Relaxed crystal structures

LiCr(CO3)2 (R-3), relaxed in r2SCAN+U:
{"group": "R-3", "cell": {"a": 4.593, "c": 14.833}, "sites": [["Li", "3a", 0, 0, 0], ["Cr", "3b", 0, 0, 0.5], ["C", "6c", 0, 0, 0.2442], ["O", "18f", 0.0151, 0.2867, 0.2449]]}

Cr3O4 (Immm), relaxed in r2SCAN+U:
{"group": "Immm", "cell": {"a": 2.883, "b": 2.902, "c": 17.326}, "sites": [["Cr", "2a", 0, 0, 0], ["Cr", "4j", 0.5, 0, 0.1799], ["O", "4j", 0.5, 0, 0.0756], ["O", "4j", 0.5, 0, 0.3032]]}

LiCr2O5 (C2/c), relaxed in r2SCAN+U:
{"group": "C2/c", "cell": {"a": 7.403, "b": 7.928, "c": 7.059, "beta": 118.2}, "sites": [["Li", "4e", 0, 0.301, 0.25], ["Cr", "4a", 0, 0, 0], ["Cr", "4e", 0, 0.635, 0.25], ["O", "4e", 0, 0.0628, 0.25], ["O", "8f", 0.0047, 0.2469, 0.5563], ["O", "8f", 0.1976, 0.499, 0.8512]]}

LiCrO(SO4) (C2/c), relaxed in r2SCAN+U:
{"group": "C2/c", "cell": {"a": 7.011, "b": 7.919, "c": 6.978, "beta": 116.38}, "sites": [["Li", "4e", 0, 0.3121, 0.25], ["Cr", "4a", 0, 0, 0], ["S", "4e", 0, 0.651, 0.25], ["O", "4e", 0, 0.0836, 0.25], ["O", "8f", 0.0599, 0.2438, 0.6105], ["O", "8f", 0.1759, 0.4647, 0.8811]]}

CrO (P42/m), relaxed in r2SCAN+U:
{"group": "P4_2/m", "cell": {"a": 5.554, "c": 5.734}, "sites": [["Cr", "2e", 0, 0, 0.25], ["Cr", "2c", 0, 0.5, 0], ["Cr", "4j", 0.4608, 0.2581, 0], ["O", "8k", 0.1932, 0.3084, 0.2364]]}
